Relaxed structures from a DFT study of H2O adsorbed on α-quartz SiO2(0001) with 9.7 F per nm²

They can include metastable forms and reference structures, such as a clean host or a free molecule. Learned potentials proposed many of the starting structures, and made any amorphous part.

A slab (F14H16O71Si35), relaxed in r2SCAN+rVV10 with the first 56 atoms held:
136
Lattice="12.8783 0 0 -6.4392 11.153 0 0 0 27" pbc="T T F"
O 4.898 0.035 5
H 0.004 0.703 5.009
O 0.299 1.628 5
H 8.283 2.296 5.009
O 8.578 3.221 5
H 3.683 3.89 5.009
O 3.978 4.815 5
H -0.916 5.483 5.009
O -0.621 6.408 5
H 7.363 7.076 5.009
O 7.658 8.001 5
H 2.764 8.669 5.009
O 3.058 9.595 5
H -1.836 10.263 5.009
H 6.634 0.006 5.192
H 2.035 1.599 5.192
H 10.314 3.192 5.192
H 5.714 4.786 5.192
H 1.115 6.379 5.192
H -3.485 7.972 5.192
H 4.794 9.565 5.192
O 7.541 0.274 5.441
O 2.942 1.867 5.441
O -1.658 3.46 5.441
O 6.621 5.053 5.441
O 2.022 6.647 5.441
O -2.578 8.24 5.441
O 5.701 9.833 5.441
Si 4.106 0.968 6.098
Si -0.493 2.562 6.098
Si 7.786 4.155 6.098
Si 3.187 5.748 6.098
Si -1.413 7.341 6.098
Si 6.866 8.935 6.098
Si 2.267 10.528 6.098
O 9.677 0.513 6.697
O 5.077 2.107 6.697
O 0.478 3.7 6.697
O 8.757 5.293 6.697
O 4.157 6.887 6.697
O -0.442 8.48 6.697
O -5.042 10.073 6.697
O -0.869 1.538 7.291
O 7.41 3.131 7.291
O 2.81 4.724 7.291
O -1.789 6.317 7.291
O 6.49 7.911 7.291
O 1.891 9.504 7.291
O -2.709 11.097 7.291
Si 10.744 0.739 7.89
Si 6.144 2.333 7.89
Si 1.545 3.926 7.89
Si -3.054 5.519 7.89
Si 5.224 7.113 7.89
Si 0.625 8.706 7.89
Si -3.974 10.299 7.89
O 6.647 0.923 8.489
O 2.037 2.512 8.483
O 10.317 4.107 8.493
O 5.722 5.703 8.493
O 1.116 7.294 8.493
O -3.478 8.889 8.494
O 4.806 10.482 8.489
O 10.045 1.574 9.087
O 5.444 3.168 9.085
O 0.846 4.761 9.087
O 9.129 6.356 9.087
O 4.523 7.949 9.083
O -0.073 9.543 9.086
O -4.674 11.136 9.084
Si 1.71 1.478 9.682
Si 9.99 3.069 9.688
Si 5.393 4.663 9.687
Si 0.793 6.256 9.688
Si -3.807 7.851 9.69
Si 4.479 9.444 9.685
Si -0.129 11.04 9.683
O 4.845 0.162 10.288
O 0.242 1.743 10.295
O 8.524 3.329 10.305
O 3.925 4.93 10.296
O -0.67 6.52 10.312
O 7.604 8.11 10.301
O 3.01 9.717 10.293
O 7.395 0.072 10.87
O 2.799 1.686 10.856
O -1.801 3.262 10.869
O 6.476 4.845 10.872
O 1.882 6.451 10.867
O -2.718 8.039 10.872
O 5.562 9.63 10.868
Si 4.094 0.959 11.482
Si -0.491 2.555 11.486
Si 7.779 4.131 11.496
Si 3.191 5.742 11.485
Si -1.417 7.329 11.496
Si 6.877 8.933 11.493
Si 2.272 10.527 11.48
O 9.678 0.505 12.101
O 5.067 2.083 12.114
O 0.484 3.686 12.098
O 8.752 5.262 12.115
O 4.164 6.875 12.096
O -0.44 8.455 12.124
O -5.028 10.059 12.095
O -2.738 11.08 12.643
O -0.871 1.542 12.683
O 7.396 3.11 12.684
O 2.81 4.729 12.681
O -1.803 6.318 12.692
O 6.489 7.915 12.685
O 1.9 9.502 12.673
Si 10.808 0.644 13.241
Si 1.612 3.829 13.239
Si 5.289 7.019 13.24
Si 0.72 8.583 13.227
Si 6.191 2.222 13.256
Si -2.999 5.414 13.252
Si -3.937 10.239 13.285
F 2.182 2.42 13.638
F 10.458 4.005 13.648
F 5.851 5.605 13.641
F 1.292 7.172 13.615
F 4.927 10.381 13.636
F 6.763 0.808 13.652
F -3.432 8.807 13.704
F 10.187 1.268 14.533
F 5.593 2.867 14.546
F 0.988 4.458 14.528
F 9.264 6.037 14.546
F 4.659 7.644 14.528
F -4.707 10.906 14.472
F 0.136 9.188 14.556
H -1.318 10.349 15.31
O -2.142 10.846 15.294
H -2.493 10.796 16.186

A slab (F14H16O71Si35), relaxed in r2SCAN+rVV10 with the first 56 atoms held:
136
Lattice="12.8783 0 0 -6.4392 11.153 0 0 0 27" pbc="T T F"
O 4.898 0.035 5
H 0.004 0.703 5.009
O 0.299 1.628 5
H 8.283 2.296 5.009
O 8.578 3.221 5
H 3.683 3.89 5.009
O 3.978 4.815 5
H -0.916 5.483 5.009
O -0.621 6.408 5
H 7.363 7.076 5.009
O 7.658 8.001 5
H 2.764 8.669 5.009
O 3.058 9.595 5
H -1.836 10.263 5.009
H 6.634 0.006 5.192
H 2.035 1.599 5.192
H 10.314 3.192 5.192
H 5.714 4.786 5.192
H 1.115 6.379 5.192
H -3.485 7.972 5.192
H 4.794 9.565 5.192
O 7.541 0.274 5.441
O 2.942 1.867 5.441
O -1.658 3.46 5.441
O 6.621 5.053 5.441
O 2.022 6.647 5.441
O -2.578 8.24 5.441
O 5.701 9.833 5.441
Si 4.106 0.968 6.098
Si -0.493 2.562 6.098
Si 7.786 4.155 6.098
Si 3.187 5.748 6.098
Si -1.413 7.341 6.098
Si 6.866 8.935 6.098
Si 2.267 10.528 6.098
O 9.677 0.513 6.697
O 5.077 2.107 6.697
O 0.478 3.7 6.697
O 8.757 5.293 6.697
O 4.157 6.887 6.697
O -0.442 8.48 6.697
O -5.042 10.073 6.697
O -0.869 1.538 7.291
O 7.41 3.131 7.291
O 2.81 4.724 7.291
O -1.789 6.317 7.291
O 6.49 7.911 7.291
O 1.891 9.504 7.291
O -2.709 11.097 7.291
Si 10.744 0.739 7.89
Si 6.144 2.333 7.89
Si 1.545 3.926 7.89
Si -3.054 5.519 7.89
Si 5.224 7.113 7.89
Si 0.625 8.706 7.89
Si -3.974 10.299 7.89
O 6.637 0.921 8.493
O 2.043 2.516 8.494
O 10.316 4.107 8.492
O 5.72 5.703 8.495
O 1.125 7.295 8.489
O -3.471 8.889 8.488
O 4.797 10.478 8.483
O 10.045 1.574 9.087
O 5.449 3.17 9.087
O 0.844 4.762 9.083
O 9.126 6.356 9.086
O 4.524 7.949 9.084
O -0.074 9.541 9.087
O -4.674 11.134 9.085
Si 1.714 1.476 9.687
Si 9.992 3.069 9.688
Si 5.391 4.665 9.69
Si 0.8 6.257 9.685
Si -3.808 7.854 9.683
Si 4.47 9.445 9.682
Si -0.129 11.036 9.688
O 4.844 0.143 10.305
O 0.245 1.743 10.296
O 8.528 3.334 10.312
O 3.924 4.923 10.302
O -0.67 6.528 10.293
O 7.605 8.129 10.288
O 3.003 9.71 10.296
O 7.398 0.076 10.869
O 2.797 1.658 10.873
O -1.797 3.264 10.867
O 6.48 4.853 10.872
O 1.882 6.444 10.868
O -2.723 8.038 10.869
O 5.56 9.653 10.856
Si 4.1 0.945 11.497
Si -0.489 2.556 11.485
Si 7.782 4.143 11.496
Si 3.197 5.747 11.493
Si -1.408 7.339 11.48
Si 6.855 8.926 11.481
Si 2.269 10.522 11.486
O 9.683 0.5 12.098
O 5.073 2.076 12.116
O 0.484 3.689 12.096
O 8.759 5.269 12.123
O 4.17 6.872 12.095
O -0.439 8.47 12.101
O -5.051 10.049 12.114
O 6.46 7.894 12.642
O -0.869 1.544 12.681
O 7.397 3.132 12.691
O 2.809 4.728 12.685
O -1.781 6.316 12.674
O 1.889 9.508 12.683
O -2.722 11.077 12.684
Si 10.81 0.643 13.239
Si 1.608 3.833 13.24
Si -2.963 5.4 13.228
Si 0.69 8.611 13.241
Si 6.201 2.228 13.252
Si 5.262 7.055 13.285
Si -3.927 10.189 13.257
F 6.779 0.819 13.647
F 2.17 2.419 13.641
F 10.487 3.989 13.619
F 1.249 7.195 13.636
F 4.942 10.388 13.638
F 5.769 5.626 13.709
F -3.354 8.776 13.654
F 10.186 1.272 14.528
F 5.586 2.851 14.546
F 0.978 4.457 14.528
F 4.494 7.725 14.472
F 0.068 9.235 14.532
F -4.526 10.835 14.546
F 9.328 6.008 14.554
H 7.882 7.185 15.333
O 7.064 7.691 15.296
H 6.708 7.673 16.188

A slab (F14H16O71Si35), relaxed in r2SCAN+rVV10 with the first 56 atoms held:
136
Lattice="12.8783 0 0 -6.4392 11.153 0 0 0 27" pbc="T T F"
O 4.898 0.035 5
H 0.004 0.703 5.009
O 0.299 1.628 5
H 8.283 2.296 5.009
O 8.578 3.221 5
H 3.683 3.89 5.009
O 3.978 4.815 5
H -0.916 5.483 5.009
O -0.621 6.408 5
H 7.363 7.076 5.009
O 7.658 8.001 5
H 2.764 8.669 5.009
O 3.058 9.595 5
H -1.836 10.263 5.009
H 6.634 0.006 5.192
H 2.035 1.599 5.192
H 10.314 3.192 5.192
H 5.714 4.786 5.192
H 1.115 6.379 5.192
H -3.485 7.972 5.192
H 4.794 9.565 5.192
O 7.541 0.274 5.441
O 2.942 1.867 5.441
O -1.658 3.46 5.441
O 6.621 5.053 5.441
O 2.022 6.647 5.441
O -2.578 8.24 5.441
O 5.701 9.833 5.441
Si 4.106 0.968 6.098
Si -0.493 2.562 6.098
Si 7.786 4.155 6.098
Si 3.187 5.748 6.098
Si -1.413 7.341 6.098
Si 6.866 8.935 6.098
Si 2.267 10.528 6.098
O 9.677 0.513 6.697
O 5.077 2.107 6.697
O 0.478 3.7 6.697
O 8.757 5.293 6.697
O 4.157 6.887 6.697
O -0.442 8.48 6.697
O -5.042 10.073 6.697
O -0.869 1.538 7.291
O 7.41 3.131 7.291
O 2.81 4.724 7.291
O -1.789 6.317 7.291
O 6.49 7.911 7.291
O 1.891 9.504 7.291
O -2.709 11.097 7.291
Si 10.744 0.739 7.89
Si 6.144 2.333 7.89
Si 1.545 3.926 7.89
Si -3.054 5.519 7.89
Si 5.224 7.113 7.89
Si 0.625 8.706 7.89
Si -3.974 10.299 7.89
O 6.648 0.923 8.488
O 2.037 2.512 8.483
O 10.317 4.107 8.492
O 5.722 5.702 8.493
O 1.117 7.294 8.492
O -3.478 8.889 8.494
O 4.806 10.482 8.489
O 10.045 1.574 9.087
O 5.444 3.168 9.085
O 0.846 4.761 9.087
O 9.129 6.356 9.087
O 4.523 7.949 9.083
O -0.073 9.543 9.086
O -4.674 11.136 9.084
Si 1.71 1.478 9.682
Si 9.99 3.069 9.688
Si 5.393 4.662 9.687
Si 0.793 6.256 9.688
Si -3.808 7.851 9.69
Si 4.479 9.444 9.685
Si -0.128 11.041 9.683
O 4.845 0.164 10.287
O 0.242 1.743 10.295
O 8.524 3.329 10.305
O 3.925 4.929 10.296
O -0.67 6.521 10.312
O 7.603 8.109 10.301
O 3.009 9.716 10.292
O 7.395 0.072 10.869
O 2.799 1.687 10.856
O -1.8 3.262 10.869
O 6.477 4.845 10.872
O 1.883 6.451 10.866
O -2.719 8.04 10.872
O 5.561 9.63 10.868
Si 4.094 0.96 11.481
Si -0.491 2.554 11.486
Si 7.78 4.131 11.496
Si 3.191 5.743 11.485
Si -1.417 7.33 11.496
Si 6.877 8.932 11.493
Si 2.272 10.526 11.479
O 9.679 0.504 12.101
O 5.067 2.083 12.114
O 0.486 3.685 12.098
O 8.752 5.262 12.115
O 4.164 6.875 12.096
O -0.441 8.456 12.125
O -5.029 10.058 12.094
O -2.739 11.08 12.641
O -0.871 1.541 12.682
O 7.397 3.11 12.683
O 2.811 4.73 12.681
O -1.803 6.318 12.692
O 6.489 7.914 12.685
O 1.9 9.501 12.672
Si 10.808 0.644 13.241
Si 1.613 3.829 13.239
Si 5.289 7.019 13.24
Si 0.719 8.585 13.228
Si 6.192 2.221 13.255
Si -2.999 5.414 13.252
Si -3.937 10.239 13.283
F 6.765 0.808 13.65
F 2.185 2.421 13.638
F 10.458 4.005 13.648
F 5.85 5.605 13.64
F 1.29 7.173 13.616
F 4.928 10.381 13.636
F -3.429 8.81 13.706
F 10.187 1.268 14.532
F 5.595 2.866 14.546
F 0.988 4.457 14.528
F 9.263 6.037 14.546
F 4.659 7.643 14.528
F -4.703 10.908 14.472
F 0.137 9.192 14.557
H -1.308 10.37 15.326
O -2.129 10.871 15.293
H -2.477 10.856 16.188

A slab (F14H16O71Si35), relaxed in r2SCAN+rVV10 with the first 56 atoms held:
136
Lattice="12.8783 0 0 -6.4392 11.153 0 0 0 27" pbc="T T F"
O 4.898 0.035 5
H 0.004 0.703 5.009
O 0.299 1.628 5
H 8.283 2.296 5.009
O 8.578 3.221 5
H 3.683 3.89 5.009
O 3.978 4.815 5
H -0.916 5.483 5.009
O -0.621 6.408 5
H 7.363 7.076 5.009
O 7.658 8.001 5
H 2.764 8.669 5.009
O 3.058 9.595 5
H -1.836 10.263 5.009
H 6.634 0.006 5.192
H 2.035 1.599 5.192
H 10.314 3.192 5.192
H 5.714 4.786 5.192
H 1.115 6.379 5.192
H -3.485 7.972 5.192
H 4.794 9.565 5.192
O 7.541 0.274 5.441
O 2.942 1.867 5.441
O -1.658 3.46 5.441
O 6.621 5.053 5.441
O 2.022 6.647 5.441
O -2.578 8.24 5.441
O 5.701 9.833 5.441
Si 4.106 0.968 6.098
Si -0.493 2.562 6.098
Si 7.786 4.155 6.098
Si 3.187 5.748 6.098
Si -1.413 7.341 6.098
Si 6.866 8.935 6.098
Si 2.267 10.528 6.098
O 9.677 0.513 6.697
O 5.077 2.107 6.697
O 0.478 3.7 6.697
O 8.757 5.293 6.697
O 4.157 6.887 6.697
O -0.442 8.48 6.697
O -5.042 10.073 6.697
O -0.869 1.538 7.291
O 7.41 3.131 7.291
O 2.81 4.724 7.291
O -1.789 6.317 7.291
O 6.49 7.911 7.291
O 1.891 9.504 7.291
O -2.709 11.097 7.291
Si 10.744 0.739 7.89
Si 6.144 2.333 7.89
Si 1.545 3.926 7.89
Si -3.054 5.519 7.89
Si 5.224 7.113 7.89
Si 0.625 8.706 7.89
Si -3.974 10.299 7.89
O 6.641 0.922 8.491
O 2.036 2.512 8.483
O 10.315 4.106 8.493
O 5.722 5.702 8.492
O 1.117 7.293 8.491
O -3.477 8.889 8.493
O 4.807 10.481 8.486
O 10.046 1.574 9.088
O 5.444 3.169 9.084
O 0.848 4.762 9.088
O 9.13 6.356 9.087
O 4.524 7.95 9.084
O -0.072 9.541 9.087
O -4.676 11.135 9.083
Si 1.708 1.477 9.682
Si 9.993 3.069 9.69
Si 5.394 4.663 9.686
Si 0.795 6.258 9.688
Si -3.806 7.851 9.69
Si 4.482 9.445 9.684
Si -0.131 11.037 9.685
O 4.84 0.148 10.293
O 0.242 1.741 10.296
O 8.527 3.326 10.312
O 3.928 4.93 10.299
O -0.666 6.523 10.315
O 7.604 8.108 10.299
O 3.012 9.72 10.289
O 7.394 0.073 10.87
O 2.799 1.684 10.855
O -1.795 3.265 10.868
O 6.48 4.847 10.87
O 1.887 6.455 10.864
O -2.716 8.04 10.87
O 5.566 9.634 10.865
Si 4.093 0.957 11.48
Si -0.488 2.555 11.488
Si 7.784 4.139 11.496
Si 3.195 5.75 11.485
Si -1.415 7.334 11.498
Si 6.883 8.939 11.49
Si 2.274 10.528 11.477
O 9.678 0.509 12.098
O 5.077 2.087 12.089
O 0.493 3.682 12.098
O 8.757 5.27 12.112
O 4.171 6.882 12.092
O -0.441 8.463 12.125
O -5.015 10.065 12.08
O -0.872 1.544 12.685
O 7.396 3.125 12.693
O 2.813 4.741 12.684
O -1.799 6.322 12.694
O 6.494 7.925 12.686
O 1.903 9.502 12.669
O -2.735 11.103 12.666
Si 10.806 0.646 13.24
Si 6.191 2.227 13.238
Si 1.615 3.839 13.241
Si 5.293 7.028 13.238
Si 0.718 8.592 13.231
Si -2.997 5.42 13.254
Si -3.938 10.245 13.286
F 6.755 0.813 13.648
F 10.458 4.008 13.644
F 5.855 5.612 13.636
F 1.287 7.179 13.617
F 4.924 10.382 13.632
F 2.199 2.438 13.651
F -3.433 8.812 13.692
F 10.18 1.269 14.53
F 5.562 2.839 14.534
F 0.984 4.468 14.526
F 9.26 6.038 14.546
F 4.66 7.649 14.525
F -4.721 10.927 14.454
F 0.141 9.209 14.555
H -1.289 10.453 15.334
O -2.225 10.66 15.413
H 4.165 0.335 15.898
